Relaxed structures from a DFT study of these cases:
- HfCl4 adsorbed on a full inhibitor layer of butyl(dimethylamino)dimethylsilane (bound by SiMe2(nBu)(NMe2) → SiC8H20N* + ½ H2; 2.0 per nm²) on bare W(110)
- the reaction HfCl4 → HfCl3* + Cl* at a full inhibitor layer of butyl(dimethylamino)dimethylsilane (bound by SiMe2(nBu)(NMe2) → SiC8H20N* + ½ H2; 2.0 per nm²) on bare W(110)
- the reaction [C8H20NSi]* + HfCl4 → Cl* + [C8H20NSi]HfCl3* at a full inhibitor layer of butyl(dimethylamino)dimethylsilane (bound by SiMe2(nBu)(NMe2) → SiC8H20N* + ½ H2; 2.0 per nm²) on bare W(110)
- HfCl4 adsorbed on a full inhibitor layer of butyl(dimethylamino)dimethylsilane (bound by SiMe2(nBu)(NMe2) → SiC8H20N* + ½ H2; 2.0 per nm²), less one molecule per cell, on bare W(110)
- the reaction HfCl4 → HfCl3* + Cl* at a full inhibitor layer of butyl(dimethylamino)dimethylsilane (bound by SiMe2(nBu)(NMe2) → SiC8H20N* + ½ H2; 2.0 per nm²), less one molecule per cell, on bare W(110)
- the reaction HfCl4 → HfCl4* (between the inhibitors) at a full inhibitor layer of butyl(dimethylamino)dimethylsilane (bound by SiMe2(nBu)(NMe2) → SiC8H20N* + ½ H2; 2.0 per nm²), less one molecule per cell, on bare W(110)
- the reaction [C8H20NSi]* + HfCl4 → Cl* + [C8H20NSi]HfCl3* at a full inhibitor layer of butyl(dimethylamino)dimethylsilane (bound by SiMe2(nBu)(NMe2) → SiC8H20N* + ½ H2; 2.0 per nm²), less one molecule per cell, on bare W(110)

They can include metastable forms and reference structures, such as a clean host or a free molecule. Learned potentials proposed many of the starting structures, and made any amorphous part.

A slab (C16Cl4H40HfN2Si2W84), relaxed in r2SCAN+rVV10 with the first 42 atoms held:
149
Lattice="12.9382 0 0 -5.9863 11.47 0 0 0 27.5" pbc="T T F"
W 3.862 0.273 6
W 11.586 0.819 6
W 6.373 1.365 6
W 1.159 1.912 6
W 8.883 2.458 6
W 3.669 3.004 6
W -1.545 3.55 6
W 6.179 4.096 6
W 0.965 4.643 6
W 8.69 5.189 6
W 3.476 5.735 6
W -1.738 6.281 6
W 5.986 6.827 6
W 0.772 7.374 6
W 8.497 7.92 6
W 3.283 8.466 6
W -1.931 9.012 6
W 5.793 9.558 6
W 0.579 10.104 6
W -4.635 10.651 6
W 3.09 11.197 6
W 0 0 8.235
W 7.724 0.546 8.235
W 2.51 1.092 8.235
W 10.235 1.639 8.235
W 5.021 2.185 8.235
W -0.193 2.731 8.235
W 7.531 3.277 8.235
W 2.317 3.823 8.235
W 10.042 4.37 8.235
W 4.828 4.916 8.235
W -0.386 5.462 8.235
W 7.338 6.008 8.235
W 2.124 6.554 8.235
W -3.09 7.101 8.235
W 4.635 7.647 8.235
W -0.579 8.193 8.235
W 7.145 8.739 8.235
W 1.931 9.285 8.235
W -3.283 9.832 8.235
W 4.441 10.378 8.235
W -0.772 10.924 8.235
W 3.852 0.267 10.463
W 11.587 0.83 10.482
W 6.374 1.362 10.457
W 1.16 1.925 10.496
W 8.886 2.456 10.473
W 3.672 3.016 10.471
W -1.556 3.542 10.483
W 6.187 4.094 10.455
W 0.953 4.635 10.488
W 8.701 5.196 10.462
W 3.472 5.724 10.468
W -1.719 6.288 10.475
W 5.99 6.818 10.463
W 0.762 7.386 10.461
W 8.487 7.922 10.477
W 3.274 8.464 10.485
W -1.939 9.002 10.482
W 5.789 9.559 10.478
W 0.563 10.083 10.475
W -4.639 10.648 10.462
W 3.095 11.207 10.486
W 7.706 0.553 12.615
W 2.544 1.083 12.596
W 5.022 2.162 12.607
W 7.527 3.262 12.572
W 10.033 4.395 12.613
W 4.88 4.877 12.647
W -0.389 5.438 12.627
W 7.321 6.004 12.642
W 2.088 6.522 12.633
W -3.141 7.093 12.633
W 7.145 8.728 12.631
W 4.475 10.443 12.647
W -0.788 10.914 12.601
W 6.921 11.452 12.646
W -0.184 2.71 12.695
W 4.591 7.633 12.651
W 1.917 9.264 12.657
W -3.266 9.833 12.66
W 10.191 1.634 12.777
W 2.363 3.856 12.801
W -0.578 8.218 12.776
C 0.156 1.365 14.528
C -3.727 8.57 14.453
H -0.052 0.25 14.649
H -3.565 7.435 14.586
Cl 3.771 9.137 14.617
H 8.205 8.661 14.919
H 1.151 1.48 14.99
Hf 3.436 5.795 14.982
H 10.034 4.062 15.066
Cl 5.895 5.357 15.051
N 10.154 1.925 15.173
H 8.467 3.198 15.165
N -0.847 8.29 15.173
H 8.323 0.872 15.279
H 0.102 6.412 15.305
H -1.495 11.382 15.284
Cl 2.448 3.616 15.359
H -1.67 6.343 15.403
C 9.502 3.212 15.519
H 1.218 8.517 15.53
H 0.327 10.047 15.458
H 5.157 1.987 15.726
C -0.788 6.907 15.711
Si -2.407 9.103 15.695
H 3.762 11.376 15.714
C 9.293 0.886 15.796
Si 11.874 1.892 15.847
H -0.644 4.34 15.844
C 0.29 9.015 15.804
H -3.151 11.406 15.774
C -2.182 10.942 16.017
H 5.634 10.325 16.071
H 7.311 10.581 16.46
H 9.487 3.371 16.606
C -0.678 3.552 16.594
C 5.383 2.044 16.797
H -0.706 6.907 16.803
H 9.11 1.118 16.852
H 5.458 7.98 16.881
H 0.205 8.984 16.898
C 6.298 10.653 16.878
H 6.356 1.567 16.951
H 5.484 3.102 17.045
Cl 2.727 6.79 17.043
H 7.213 8.049 17.008
H 0.309 3.502 17.059
C 11.994 0.638 17.259
H -3.195 7.305 17.26
C -2.891 8.35 17.348
H 3.337 1.833 17.43
H -1.395 3.827 17.37
C -1.776 11.336 17.443
C 4.31 1.377 17.647
C 6.282 8.22 17.555
H -3.743 8.907 17.748
H -0.811 10.883 17.697
H 11.09 0.689 17.878
H -0.138 1.012 17.905
C 6.171 9.663 18.031
H -2.091 8.412 18.089
H -2.499 10.93 18.157
H 6.246 7.512 18.384
H 5.202 9.807 18.522
H 4.513 1.573 18.705
H 6.933 9.882 18.789

A slab (C16Cl4H40HfN2Si2W84), relaxed in r2SCAN+rVV10 with the first 42 atoms held:
149
Lattice="12.9382 0 0 -5.9863 11.47 0 0 0 27.5" pbc="T T F"
W 3.862 0.273 6
W 11.586 0.819 6
W 6.373 1.365 6
W 1.159 1.912 6
W 8.883 2.458 6
W 3.669 3.004 6
W -1.545 3.55 6
W 6.179 4.096 6
W 0.965 4.643 6
W 8.69 5.189 6
W 3.476 5.735 6
W -1.738 6.281 6
W 5.986 6.827 6
W 0.772 7.374 6
W 8.497 7.92 6
W 3.283 8.466 6
W -1.931 9.012 6
W 5.793 9.558 6
W 0.579 10.104 6
W -4.635 10.651 6
W 3.09 11.197 6
W 0 0 8.235
W 7.724 0.546 8.235
W 2.51 1.092 8.235
W 10.235 1.639 8.235
W 5.021 2.185 8.235
W -0.193 2.731 8.235
W 7.531 3.277 8.235
W 2.317 3.823 8.235
W 10.042 4.37 8.235
W 4.828 4.916 8.235
W -0.386 5.462 8.235
W 7.338 6.008 8.235
W 2.124 6.554 8.235
W -3.09 7.101 8.235
W 4.635 7.647 8.235
W -0.579 8.193 8.235
W 7.145 8.739 8.235
W 1.931 9.285 8.235
W -3.283 9.832 8.235
W 4.441 10.378 8.235
W -0.772 10.924 8.235
W 3.857 0.261 10.481
W 11.583 0.829 10.473
W 6.372 1.368 10.467
W 1.159 1.906 10.477
W 8.879 2.467 10.48
W 3.669 2.996 10.475
W -1.55 3.559 10.457
W 6.189 4.098 10.484
W 0.962 4.637 10.47
W 8.695 5.199 10.487
W 3.48 5.731 10.47
W -1.727 6.29 10.476
W 5.985 6.829 10.463
W 0.778 7.372 10.466
W 8.501 7.93 10.482
W 3.283 8.465 10.468
W -1.934 9.014 10.485
W 5.8 9.561 10.469
W 0.571 10.088 10.477
W -4.639 10.668 10.467
W 3.088 11.198 10.463
W 7.723 0.546 12.614
W 10.218 1.624 12.626
W 5.002 2.205 12.637
W -0.156 2.733 12.636
W 2.347 3.847 12.638
W 10.047 4.428 12.637
W 4.821 4.915 12.636
W -0.371 5.434 12.625
W 2.162 6.538 12.603
W 4.64 7.633 12.632
W 7.119 8.743 12.609
W 1.966 9.291 12.627
W 4.441 10.381 12.624
W -0.776 10.909 12.642
W 2.486 1.1 12.663
W 7.495 3.232 12.67
W 7.331 6.036 12.665
W -3.101 7.16 12.66
W -0.507 8.17 12.719
W -3.254 9.814 12.716
W 6.928 11.463 12.677
C 0.571 1.224 14.453
H 0.299 2.343 14.574
H 10.479 2.563 14.594
Cl 8.314 4.536 14.639
H -3.151 7.522 14.739
C -3.203 8.657 14.652
H 1.66 1.268 14.751
H -0.484 11.216 14.822
H 9.928 0.877 15.093
H 0.122 5.968 15.115
N -0.394 8.014 15.096
H -4.134 8.845 15.199
H 1.235 9.391 15.169
H 5.207 2.055 15.29
H 1.681 7.673 15.301
H 6.771 8.935 15.324
H -1.608 6.282 15.391
C 10.215 1.87 15.478
H 4.791 10.416 15.466
C -0.602 6.641 15.607
C 0.94 8.424 15.593
H 3.246 0.569 15.711
Si -1.712 9.124 15.672
H -0.707 3.66 15.773
H 4.644 7.898 15.842
C -0.958 10.841 15.762
H 9.334 2.415 15.887
H 6.653 6.428 15.936
Si -0.292 0.559 15.987
H 3.076 3.056 16.124
C 5.597 10.497 16.209
C 4.156 0.49 16.316
C 4.854 1.842 16.314
C 6.316 9.154 16.303
N 11.355 1.83 16.427
H -0.085 10.728 16.416
C -1.064 3.2 16.701
H 4.473 3.935 16.725
H -0.417 6.599 16.689
C 5.377 8.009 16.655
H 0.944 8.508 16.689
C 3.955 2.976 16.774
H 5.762 1.792 16.928
C 6.128 6.703 16.854
H 7.134 9.202 17.032
H -1.859 3.835 17.103
H 5.45 5.885 17.101
H 5.11 10.636 17.199
H -4.373 11.202 17.227
H 3.841 0.245 17.337
C 0.908 0.547 17.41
H -0.253 3.137 17.426
H 1.501 1.459 17.486
C -2.095 8.696 17.469
Cl 2.292 11.053 17.541
H -2.514 7.693 17.575
H 4.807 8.269 17.556
H 6.865 6.787 17.658
H 3.616 2.825 17.803
Hf 9.802 1.299 17.859
H -2.845 9.395 17.851
H -1.222 8.778 18.123
H 0.417 0.351 18.364
Cl 8.572 3.178 18.437
Cl 11.052 0.83 19.755

A slab (C16Cl4H40HfN2Si2W84), relaxed in r2SCAN+rVV10 with the first 42 atoms held:
149
Lattice="12.9382 0 0 -5.9863 11.47 0 0 0 27.5" pbc="T T F"
W 3.862 0.273 6
W 11.586 0.819 6
W 6.373 1.365 6
W 1.159 1.912 6
W 8.883 2.458 6
W 3.669 3.004 6
W -1.545 3.55 6
W 6.179 4.096 6
W 0.965 4.643 6
W 8.69 5.189 6
W 3.476 5.735 6
W -1.738 6.281 6
W 5.986 6.827 6
W 0.772 7.374 6
W 8.497 7.92 6
W 3.283 8.466 6
W -1.931 9.012 6
W 5.793 9.558 6
W 0.579 10.104 6
W -4.635 10.651 6
W 3.09 11.197 6
W 0 0 8.235
W 7.724 0.546 8.235
W 2.51 1.092 8.235
W 10.235 1.639 8.235
W 5.021 2.185 8.235
W -0.193 2.731 8.235
W 7.531 3.277 8.235
W 2.317 3.823 8.235
W 10.042 4.37 8.235
W 4.828 4.916 8.235
W -0.386 5.462 8.235
W 7.338 6.008 8.235
W 2.124 6.554 8.235
W -3.09 7.101 8.235
W 4.635 7.647 8.235
W -0.579 8.193 8.235
W 7.145 8.739 8.235
W 1.931 9.285 8.235
W -3.283 9.832 8.235
W 4.441 10.378 8.235
W -0.772 10.924 8.235
W 3.855 0.261 10.481
W 11.586 0.831 10.468
W 6.374 1.367 10.474
W 1.156 1.904 10.474
W 8.881 2.456 10.462
W 3.668 3.001 10.478
W -1.556 3.564 10.455
W 6.181 4.094 10.491
W 0.962 4.633 10.472
W 8.688 5.194 10.486
W 3.472 5.731 10.464
W -1.727 6.296 10.477
W 5.985 6.818 10.479
W 0.777 7.371 10.464
W 8.504 7.929 10.481
W 3.286 8.465 10.468
W -1.934 9.013 10.487
W 5.802 9.564 10.469
W 0.574 10.088 10.476
W -4.637 10.663 10.469
W 3.083 11.198 10.459
W 7.713 0.551 12.62
W 10.203 1.655 12.598
W 4.973 2.144 12.629
W 2.356 3.833 12.636
W 10.052 4.393 12.612
W -0.355 5.428 12.623
W 2.174 6.531 12.597
W 4.636 7.661 12.624
W 7.102 8.741 12.618
W 1.956 9.29 12.621
W 4.434 10.415 12.624
W 2.482 1.088 12.659
W -0.173 2.723 12.651
W 7.519 3.252 12.673
W 4.813 4.899 12.682
W 7.358 6.068 12.674
W -3.126 7.101 12.677
W -0.506 8.159 12.712
W -3.26 9.799 12.717
W -0.779 10.896 12.651
W 6.915 11.466 12.684
C 0.502 1.231 14.489
H 0.208 2.347 14.589
Cl 6.577 4.69 14.596
H -3.137 7.528 14.739
C -3.207 8.665 14.655
H 1.587 1.288 14.786
H -0.464 11.269 14.754
H 5.034 2.119 15.13
H 0.142 5.986 15.131
N -0.377 8.032 15.081
H 1.262 9.403 15.12
H 4.667 10.773 15.13
H 10.984 3.109 15.208
H -4.138 8.832 15.214
H 1.691 7.683 15.293
H -1.585 6.3 15.405
H 10.026 1.684 15.594
C -0.58 6.665 15.614
C 0.958 8.447 15.568
H 3.824 8.495 15.564
Si -1.692 9.154 15.639
H 3.219 0.527 15.675
H 6.242 8.907 15.669
C -0.936 10.88 15.693
Si 12.631 0.519 16.026
C 10.62 2.49 16.047
H 2.93 3.023 16.07
H 5.291 6.555 16.139
C 5.222 10.751 16.085
C 4.155 0.511 16.246
C 4.771 1.9 16.183
H -0.051 10.785 16.339
H 0.262 3.435 16.365
C 5.58 9.311 16.449
C 4.331 8.445 16.537
H 5.723 1.92 16.723
C 3.833 2.981 16.691
H 9.965 3.141 16.655
H 4.297 3.967 16.651
H -0.392 6.642 16.697
H 0.967 8.56 16.663
H -4.458 10.616 16.827
H 4.408 11.047 16.79
N 11.754 1.956 16.862
H 3.712 6.399 16.899
C 4.627 6.996 16.885
C -0.272 3.066 17.247
H 3.889 0.28 17.284
H 3.643 8.883 17.273
C -5.009 11.456 17.257
H 6.134 9.275 17.394
H 1.702 0.773 17.465
C -2.017 8.754 17.455
H -2.467 7.766 17.575
H 3.534 2.788 17.727
H -0.847 3.886 17.678
Cl 8.123 0.658 17.766
H 5.106 6.909 17.864
H -2.717 9.478 17.88
H 0.449 2.712 17.982
H -1.109 8.795 18.064
H -5.447 11.115 18.195
Hf 10.308 1.235 18.324
Cl 10.139 3.115 19.665
Cl 5.193 11.091 19.733
